Relaxed crystal structures

ReMn3As4 (Pm), relaxed in r2SCAN:
{"group": "Pm", "cell": {"a": 5.689, "b": 3.705, "c": 6.368, "beta": 89.82}, "sites": [["Re", "1a", 0, 0, 0], ["Mn", "1a", 0.5093, 0, 0.0676], ["Mn", "1b", 0.493, 0.5, 0.5109], ["Mn", "1b", 0.9934, 0.5, 0.5881], ["As", "1a", 0.2056, 0, 0.3678], ["As", "1a", 0.7196, 0, 0.7028], ["As", "1b", 0.2765, 0.5, 0.8774], ["As", "1b", 0.7942, 0.5, 0.2116]]}
